Relaxed structures from a DFT study of antisite disorder in W5Si3 (I4/mcm); long-range order parameter 0.76, where 1 is ordered and 0 random

They can include metastable forms, forms that only their symmetry keeps from distorting, and reference structures, such as a clean host or a free molecule. Many lattices were held, and may come from another functional. Learned potentials proposed many of the starting structures, and made any amorphous part.

A periodic cell (72 Si and 120 W atoms), relaxed in PBEsol with the lattice free:
192
Lattice="-9.7204 -9.6623 0.0078 -9.6783 9.6204 -0.0476 -0.0305 0.0424 -14.855" pbc="T T T"
W -10.359 -2.098 -14.862
W -11.919 0.775 -14.854
W -16.365 1.705 -14.863
W -10.422 7.458 -14.882
W -9.245 -7.442 -14.814
W -7 -5.41 -14.8
W -12.465 -4.098 -14.767
Si -8.091 -3.199 -14.769
W -15.298 -2.654 -14.839
W -5.622 -2.664 -14.803
Si -3.237 -1.651 -14.783
Si -16.804 -0.706 -14.843
Si -6.695 1.679 -14.84
Si -4.305 2.209 -14.814
W -7.448 -0.687 -14.667
W -7.093 4.251 -14.718
W -12.368 5.446 -14.743
W -9.757 -4.856 -13.756
W -9.654 4.884 -13.675
Si -9.706 9.614 -13.673
W -14.504 -0.065 -13.643
W -4.846 -0.009 -13.578
Si -9.646 0.082 -13.62
Si -14.516 4.773 -13.593
Si -4.892 4.843 -13.623
Si -8.091 -6.516 -12.612
W -12.406 -5.581 -12.45
W -17.234 0.579 -12.498
Si -12.911 1.711 -12.464
W -10.371 2.199 -12.515
W -5.534 2.643 -12.525
Si -11.936 4.2 -12.483
Si -7.406 5.502 -12.451
W -10.541 -7.445 -12.384
Si -11.37 -3.205 -12.359
W -13.835 -2.656 -12.392
W -9.031 -2.2 -12.395
Si -6.488 -1.715 -12.364
W -11.87 -0.694 -12.436
W -15.259 2.619 -12.418
Si -11.344 6.548 -12.354
W -8.963 7.508 -12.449
W -4.151 -2.669 -12.341
Si -16.164 -1.747 -12.311
W -2.206 -0.634 -12.341
Si -8.016 3.107 -12.349
W -7.102 -4.176 -12.191
W -7.494 0.58 -12.218
Si -3.257 1.624 -12.234
W -9.75 -4.874 -11.205
Si -14.59 -4.802 -11.209
Si -19.392 0.001 -11.203
W -14.574 0.005 -11.176
Si -9.668 -0.04 -11.175
Si -14.57 4.744 -11.192
W -9.664 4.884 -11.204
W -4.892 -0.021 -11.106
W -7.019 4.265 -10.155
W -11.903 0.745 -10.146
Si -11.303 3.16 -10.066
W -12.362 5.374 -10.113
W -9.014 -7.476 -9.987
W -12.407 -4.23 -9.955
W -10.347 -2.24 -9.957
W -17.191 -0.739 -9.954
Si -16.201 1.695 -10.009
Si -6.491 1.764 -9.968
W -10.281 7.474 -9.997
Si -11.357 -6.473 -9.919
Si -7.485 -5.454 -9.934
Si -8.075 -3.081 -9.944
W -15.286 -2.669 -9.916
W -5.634 -2.655 -9.887
W -12.833 -1.719 -9.888
W -3.128 -1.726 -9.905
W -2.17 0.763 -9.9
W -9.014 2.204 -9.901
W -13.807 2.633 -9.932
W -4.129 2.675 -9.935
Si -7.249 -0.617 -9.806
Si -8.024 6.469 -9.715
W -9.719 -4.834 -8.661
Si -19.379 -0.008 -8.731
W -14.576 0.017 -8.695
W -9.736 0.071 -8.7
Si -14.562 4.777 -8.738
W -9.732 4.791 -8.734
Si -4.883 4.823 -8.713
W -4.899 0.029 -8.647
Si -11.388 6.483 -7.73
W -7.084 -4.179 -7.58
W -17.179 0.712 -7.593
Si -7.982 3.182 -7.635
W -10.379 -7.392 -7.522
W -12.399 -5.564 -7.506
W -2.197 -0.654 -7.504
W -7.49 0.708 -7.45
Si -12.883 1.68 -7.497
Si -10.357 2.428 -7.52
W -15.256 2.636 -7.511
W -5.488 2.67 -7.465
W -12.351 4.132 -7.48
W -11.477 -3.085 -7.438
W -14.009 -2.661 -7.435
W -4.167 -2.666 -7.434
W -8.974 -2.195 -7.423
Si -16.281 -1.649 -7.436
W -11.939 -0.557 -7.419
Si -3.172 1.646 -7.422
W -7.033 5.492 -7.381
W -9.045 7.45 -7.437
Si -6.466 -1.649 -7.318
Si -8.066 -6.468 -7.247
W -9.774 4.809 -6.257
W -9.738 -9.505 -6.172
Si -4.899 -4.808 -6.218
W -14.623 -0.001 -6.232
Si -9.728 0.06 -6.221
W -4.811 0.06 -6.167
Si -4.905 4.757 -6.205
W -9.776 -4.891 -6.123
W -12.371 -4.276 -5.064
Si -8.014 -3.214 -5.129
W -9.134 2.216 -5.109
W -13.844 2.57 -5.127
Si -7.462 4.256 -5.099
W -12.343 5.542 -5.098
W -7.06 -5.51 -4.969
W -12.837 -1.75 -5.015
Si -3.239 -1.642 -5.019
W -17.182 -0.64 -4.994
W -7.486 -0.626 -5.03
W -6.508 1.932 -4.961
W -4.013 2.686 -4.953
Si -8.097 6.556 -5.027
W -10.442 7.464 -4.971
W -15.337 -2.727 -4.936
W -5.591 -2.591 -4.932
W -10.222 -2.146 -4.944
W -11.847 0.704 -4.907
Si -11.415 3.2 -4.853
W -8.99 -7.426 -4.804
W -2.244 0.636 -4.812
Si -16.195 1.653 -4.831
Si -11.311 -6.515 -4.677
W -14.55 -0.005 -3.757
W -9.754 4.856 -3.782
Si -9.618 -0.022 -3.734
W -4.831 0.006 -3.699
Si -4.95 4.722 -3.723
W -14.497 4.762 -3.739
Si -9.684 9.623 -3.704
W -9.602 -4.805 -3.537
Si -11.521 -3.069 -2.965
Si -8.024 3.139 -2.811
Si -16.235 -1.699 -2.641
W -7.414 0.674 -2.632
W -7.083 5.482 -2.564
W -12.424 -5.369 -2.462
W -13.93 -2.706 -2.531
Si -6.592 -1.663 -2.525
W -11.868 -0.68 -2.506
Si -12.889 1.622 -2.459
W -15.251 2.611 -2.455
W -12.363 4.115 -2.498
W -9.048 7.44 -2.544
W -10.319 -7.499 -2.39
W -7.057 -4.119 -2.43
W -4.192 -2.59 -2.402
Si -9.121 -2.434 -2.36
W -2.184 -0.764 -2.397
W -3.155 1.744 -2.368
W -10.345 2.166 -2.398
Si -11.372 6.402 -2.409
W -17.233 0.572 -2.346
W -5.566 2.688 -2.25
Si -8.078 -6.425 -2.084
W -14.508 -0.09 -1.294
W -9.651 4.734 -1.314
Si -10.279 -4.461 -1.223
W -4.924 -0.103 -1.22
W -9.48 -0.004 -1.243
Si -14.504 4.816 -1.224
Si -4.875 4.836 -1.212
Si -9.666 9.536 -1.232
Si -8.045 6.524 -0.234
Si -11.535 -6.481 -0.142
Si -12.844 -1.677 -0.114
Si -9.052 2.446 -0.068
W -13.887 2.586 -0.059
Si -11.375 3.145 -0.106
W -2.213 0.677 -0.014

A periodic cell (72 Si and 120 W atoms), relaxed in PBEsol with the lattice free:
192
Lattice="-9.6111 9.6 0.0968 4.8348 4.9526 12.4422 9.7153 9.655 -4.8966" pbc="T T T"
W 4.917 9.702 -3.631
Si 9.592 9.783 -3.626
W 0.201 14.423 -3.569
Si 4.96 14.489 -3.598
Si 3.108 7.999 -2.552
W -2.581 13.775 -2.588
W 7.488 9.038 -2.398
W -0.538 11.752 -2.359
W 3.212 17.62 -2.371
W 5.417 6.997 -2.324
Si 6.622 11.333 -2.33
W 4.247 12.322 -2.325
Si 1.763 12.795 -2.345
W 7.099 13.788 -2.28
W 2.757 15.089 -2.309
W -1.649 16.13 -2.325
W 0.723 17.158 -2.325
W 2.299 10.323 -2.218
W 4.92 9.643 -1.165
Si 9.625 9.751 -1.171
Si 0.224 9.568 -1.084
W 0.08 14.456 -1.081
Si 4.934 14.499 -1.091
W -4.864 14.091 -1.014
Si -1.716 3.257 -0.192
Si -4.003 11.939 -0.156
Si -6.503 11.463 -0.056
W 4.109 6.98 0.028
Si 2.617 9.021 0.022
W 10.337 11.879 -0.044
W -0.646 7.555 0.109
Si 6.532 7.971 0.078
Si -3.128 8.159 0.082
W -7.493 9.145 0.135
W -2.072 10.438 0.13
W 7.538 10.382 0.112
Si 3.283 11.372 0.088
W 0.807 11.874 0.145
W 5.655 12.324 0.088
Si -1.582 12.87 0.131
W 7.072 15.257 0.144
Si 1.729 16.129 0.061
W 4.2 16.688 0.14
W 2.228 18.581 0.146
W 0.601 2.262 0.195
W 2.504 4.324 0.182
Si 1.603 6.638 0.154
W -5.375 7.068 0.153
Si 8.08 12.904 0.211
W 2.757 13.838 0.164
W -2.613 15.116 0.176
W -0.579 17.15 0.203
W -2.565 5.656 0.256
W -0.043 4.884 1.3
W 4.922 9.641 1.286
Si 0.069 9.663 1.318
Si 9.724 9.727 1.322
W -4.832 9.776 1.274
Si -4.809 14.294 1.44
W 0.147 14.493 1.406
Si 4.909 14.529 1.377
W 9.721 14.516 1.372
W 4.927 19.288 1.401
W 2.245 10.312 2.359
Si -0.594 2.619 2.497
W 5.478 6.957 2.514
Si 3.221 8.042 2.546
W 7.526 9.057 2.533
Si -3.119 11.302 2.506
Si 6.531 11.334 2.5
Si -5.527 11.965 2.523
W 4.167 12.339 2.478
Si 11.355 12.862 2.535
Si 1.762 3.294 2.574
W 2.633 5.64 2.551
Si -1.617 6.505 2.61
W -4.037 7.011 2.614
W 0.69 7.526 2.598
W -2.142 8.964 2.581
W -7.52 10.413 2.639
W -0.688 11.88 2.572
W 9.003 11.867 2.602
Si 1.708 12.829 2.62
W 7.068 13.816 2.58
W 2.727 15.225 2.635
W -1.593 16.204 2.639
Si 8.107 16.179 2.575
W 5.628 16.663 2.621
W 2.258 20.007 2.641
W -2.552 13.796 2.684
W 0.897 17.179 2.679
Si 3.325 17.704 2.76
W 4.919 9.612 3.732
W -0.013 4.885 3.799
W -4.847 9.739 3.787
Si 0.014 9.691 3.763
W 9.682 14.473 3.829
Si -4.769 14.273 3.883
W 0.148 14.525 3.921
Si 4.893 14.505 3.869
Si 0.103 19.324 3.925
W 4.97 19.332 3.916
Si 3.161 11.224 4.724
W 5.512 12.183 4.803
Si 6.529 8.044 4.926
W 2.186 8.881 4.878
W 0.753 11.804 4.932
W 2.659 4.16 5.009
Si 1.638 6.46 5.032
W 4.148 6.98 4.954
W -0.714 7.518 5.036
Si -3.185 8.076 5.018
W -2.19 10.425 4.967
W 10.371 11.944 5.043
W 7.106 15.258 5.004
W 9.09 17.264 4.95
Si 3.292 20.976 4.978
W 7.541 10.429 5.08
Si -1.597 12.883 5.075
W 2.719 13.768 5.091
W 12.347 13.79 5.094
W -2.598 15.204 5.111
W -0.601 17.162 5.095
Si 6.609 17.741 5.13
Si -6.524 11.271 5.188
Si -4.167 11.955 5.204
W 4.312 16.669 5.186
W 2.261 18.715 5.248
Si 7.975 12.916 5.272
Si 1.779 16.152 5.307
W 4.872 9.679 6.186
Si -0.071 9.751 6.209
Si 9.731 9.796 6.329
Si -4.757 14.458 6.315
W 9.771 14.57 6.313
W 5.09 14.178 6.411
W 4.979 19.375 6.394
W 0.03 14.46 6.45
Si 3.98 12.008 7.077
Si 3.254 7.915 7.243
W 2.286 10.149 7.202
Si 8.174 16.365 7.287
W 5.555 7.082 7.447
W 0.731 7.542 7.431
W 2.62 5.553 7.483
W -2.15 9.01 7.511
W 7.461 9.055 7.474
W 6.371 11.693 7.532
W -5.437 12.309 7.462
W 12.346 15.339 7.473
W 8.997 11.943 7.56
W -2.72 13.824 7.621
W 2.831 15.046 7.583
Si -1.626 16.109 7.595
W 5.728 16.684 7.642
W 0.666 17.117 7.564
W 3.212 17.572 7.581
W 7.678 18.74 7.571
Si 2.741 20.025 7.632
Si -3.078 11.316 7.727
W 1.63 12.595 7.748
Si 11.325 12.895 7.685
W 7.301 14.168 7.684
W 6.683 21.216 7.68
W 4.171 22.085 7.672
W 10.422 17.197 7.763
Si -0.798 12.38 7.952
W 0.138 10.15 8.626
Si 4.736 4.929 8.717
W 4.689 9.7 8.695
Si 9.622 9.794 8.793
Si 0.549 14.618 8.833
Si 5.052 14.412 8.906
Si 2.217 8.839 9.46
Si 1.615 6.492 9.891
Si 6.416 8.175 9.902
W 7.396 10.505 9.949
Si 1.882 16.254 9.895
W -0.587 17.061 9.885
W 4.055 7.116 9.962
Si 5.246 12.037 9.965
W -2.74 15.334 10
Si 2.902 11.266 10.127
W -4.157 12.379 10.051
W -2.095 10.427 10.153
W 0.573 12.276 10.194
W 2.873 13.891 10.163
Si -1.782 13.005 10.313
Si 4.782 5.011 11.211
W 0.483 9.69 11.155
W 4.813 9.793 11.231
W -0.045 14.702 11.183

A periodic cell (72 Si and 120 W atoms), relaxed in PBEsol with the lattice free:
192
Lattice="0.0301 -9.6976 -9.8178 -9.7154 9.7393 -4.9201 9.6384 9.6679 -4.9092" pbc="T T T"
Si -0.061 9.681 -18.398
W 0.647 7.496 -17.217
W 2.615 5.514 -17.071
Si -1.75 6.454 -17.053
Si 0.015 9.744 -16.014
W -0.047 4.817 -15.92
Si 4.739 4.752 -15.937
Si -4.815 4.893 -15.946
W 2.146 9.114 -14.88
W 7.535 0.611 -14.77
W 5.564 2.652 -14.786
Si 2.249 4.227 -14.812
Si 1.625 6.604 -14.773
W -2.225 10.456 -14.798
W 0.694 11.91 -14.766
W -6.629 1.721 -14.654
W 3.147 1.841 -14.668
W 0.582 2.249 -14.72
W -4.074 2.743 -14.745
W -2.624 5.429 -14.674
W 4.087 6.997 -14.724
W -0.654 7.556 -14.739
W -3.193 7.944 -14.748
Si -1.667 3.162 -14.532
W -2.278 0.598 -14.418
Si -0.02 9.741 -13.551
W -0.022 14.536 -13.587
W 4.83 -0.105 -13.528
Si -0.035 -0.001 -13.468
Si -4.709 0.529 -13.472
Si 4.714 4.743 -13.53
Si -4.829 4.871 -13.489
W 0.013 4.897 -13.454
Si -6.447 -1.691 -12.419
Si 6.572 1.576 -12.409
Si -8.045 3.221 -12.403
W 1.915 3.182 -12.355
W 2.657 5.682 -12.355
W -0.781 11.908 -12.382
W 2.622 -4.233 -12.269
W -4.118 -2.731 -12.258
Si 5.469 -2.435 -12.31
W 0.698 -2.18 -12.317
Si 3.143 -1.707 -12.26
Si -7.089 0.63 -12.277
W 2.179 0.605 -12.278
Si 4.247 2.267 -12.331
W -5.553 2.722 -12.276
W 6.905 4.124 -12.283
W -7.023 5.612 -12.256
W -1.768 6.635 -12.3
W 5.556 6.992 -12.3
W -4.304 7.065 -12.279
W 0.731 7.598 -12.296
Si 3.195 8.094 -12.259
W -2.25 9.136 -12.324
W 2.128 10.414 -12.265
Si -3.269 11.39 -12.318
Si -1.601 -3.08 -12.215
W 7.466 -0.826 -12.24
Si -2.642 -0.686 -12.248
W 9.001 2.114 -12.224
W -0.676 2.227 -12.197
W -2.685 4.158 -12.2
Si 1.586 12.884 -12.206
Si -3.133 1.748 -12.065
Si -0.037 -0.063 -11.051
W -4.871 -0.029 -11.131
W 4.785 0.042 -11.051
Si 4.754 4.799 -11.098
Si -0.057 9.735 -11.085
W 4.8 9.682 -11.064
W -0.036 14.56 -11.111
Si -4.883 4.856 -11.016
W 0.007 4.854 -11.028
W -4.921 9.704 -11.035
W 0.008 -4.79 -10.892
Si -1.716 -6.615 -10.355
W 5.483 2.633 -9.963
Si -3.235 8.048 -9.971
Si -1.742 12.923 -9.965
W 4.059 -2.701 -9.891
W -2.158 0.6 -9.881
W 0.697 2.155 -9.863
Si 8.015 3.196 -9.89
W 6.998 5.558 -9.864
Si -8.069 6.527 -9.86
W -0.732 7.545 -9.892
Si 6.435 8.027 -9.879
W -2.257 10.427 -9.881
W 2.568 13.998 -9.919
W -2.667 15.247 -9.935
W 0.548 -7.528 -9.787
W -2.643 -4.144 -9.786
W 2.168 -0.726 -9.798
Si 3.146 1.663 -9.806
W -7.063 4.138 -9.832
W 2.665 4.196 -9.845
W -2.698 5.562 -9.825
W -5.585 7.04 -9.777
W 4.114 6.967 -9.824
W 2.104 8.979 -9.807
W 3.043 11.468 -9.775
W 0.487 11.904 -9.818
W -4.19 12.309 -9.839
Si 1.526 16.215 -9.788
W -0.809 17.193 -9.84
W 2.717 -5.45 -9.707
W -0.679 -2.147 -9.748
Si -3.212 -1.685 -9.688
Si -6.445 1.696 -9.698
W -4.127 2.69 -9.749
Si 1.626 6.523 -9.699
Si 1.567 -3.244 -9.57
Si -1.644 3.154 -9.643
Si -0.474 -5.344 -8.606
W -4.831 0.005 -8.606
W 4.837 -0.011 -8.588
Si 0 0.058 -8.572
Si 4.839 4.795 -8.623
Si -4.858 4.871 -8.584
W -0.048 4.888 -8.595
W 4.844 9.61 -8.613
Si -0.118 9.762 -8.636
W -0.107 14.557 -8.612
W -4.871 9.702 -8.546
Si 1.786 12.933 -7.674
Si 1.684 3.183 -7.648
Si -1.593 -3.256 -7.477
W 7.017 4.099 -7.45
W -2.274 8.959 -7.485
Si 3.158 -1.644 -7.417
W 2.206 0.706 -7.353
W 4.145 2.62 -7.391
W -5.578 2.725 -7.352
W -7.044 5.605 -7.446
Si 8.058 6.425 -7.426
Si -1.705 6.516 -7.401
W 5.576 6.943 -7.419
W -4.186 7.032 -7.359
W -8.958 7.532 -7.403
W 0.542 7.541 -7.365
W 3.038 7.958 -7.376
W 7.536 8.874 -7.397
W -7.496 10.403 -7.363
W 6.638 11.418 -7.435
Si -0.599 12.222 -7.37
W -2.688 13.762 -7.386
W 0.686 -2.157 -7.341
W -2.117 -0.791 -7.339
W -3.086 1.735 -7.325
W -2.651 4.229 -7.318
Si -6.498 8.075 -7.27
W 2.102 10.468 -7.342
Si 4.21 11.877 -7.304
W -5.458 12.298 -7.299
W -0.527 2.228 -7.151
W 2.637 5.424 -7.248
Si -3.103 11.282 -7.213
W 0.043 -4.83 -6.287
W 4.863 9.634 -6.177
W -0.279 9.919 -6.185
Si 0.094 0.015 -6.099
Si 4.816 4.749 -6.132
Si -4.842 4.893 -6.124
W -0.028 4.904 -6.107
W -4.881 9.659 -5.989
Si 1.621 6.655 -5.06
W 4.148 7.046 -5.006
Si 6.478 8.001 -5.044
W 2.124 9.079 -4.952
W -0.743 -2.218 -4.925
W 2.248 -0.737 -4.892
W -2.116 0.649 -4.926
Si 3.122 1.712 -4.866
Si 0.723 2.637 -4.906
Si -1.731 3.201 -4.884
W -2.668 5.64 -4.888
W -5.602 6.985 -4.867
W -0.746 7.52 -4.856
W -4.192 2.712 -4.811
Si 2.498 4.406 -4.836
Si -3.31 8.039 -4.808
W -7.613 8.981 -4.839
Si 0.09 -0.024 -3.712
Si -4.939 4.813 -3.633
W 0.037 4.871 -3.629
W 4.81 4.95 -3.646
W -0.454 2.207 -2.678
W -2.639 4.341 -2.523
Si 1.772 3.148 -2.031
Si 0.021 -0.03 -1.243
